Relaxed crystal structures

Sc2Si2B (Immm), relaxed in r2SCAN:
{"group": "Immm", "cell": {"a": 3.3, "b": 5.465, "c": 8.251}, "sites": [["Sc", "4j", 0.5, 0, 0.2796], ["B", "2a", 0, 0, 0], ["Si", "4h", 0, 0.2384, 0.5]]}

La2GaSn2 (Pmc21), relaxed in r2SCAN:
{"group": "Pmc2_1", "cell": {"a": 4.662, "b": 8.467, "c": 7.423}, "sites": [["La", "2a", 0, 0.9096, 0.68], ["La", "2a", 0, 0.6173, 0.2544], ["Sn", "2b", 0.5, 0.8078, -0.004], ["Ga", "2b", 0.5, 0.1225, 0.8705], ["Sn", "2b", 0.5, 0.3735, 0.0994]]}

Lu2TlPb2 (I4/mmm), no spin, relaxed in r2SCAN:
{"group": "I4/mmm", "cell": {"a": 3.723, "c": 19.955}, "sites": [["Lu", "4e", 0, 0, 0.4069], ["Tl", "2a", 0, 0, 0], ["Pb", "4e", 0, 0, 0.188]]}
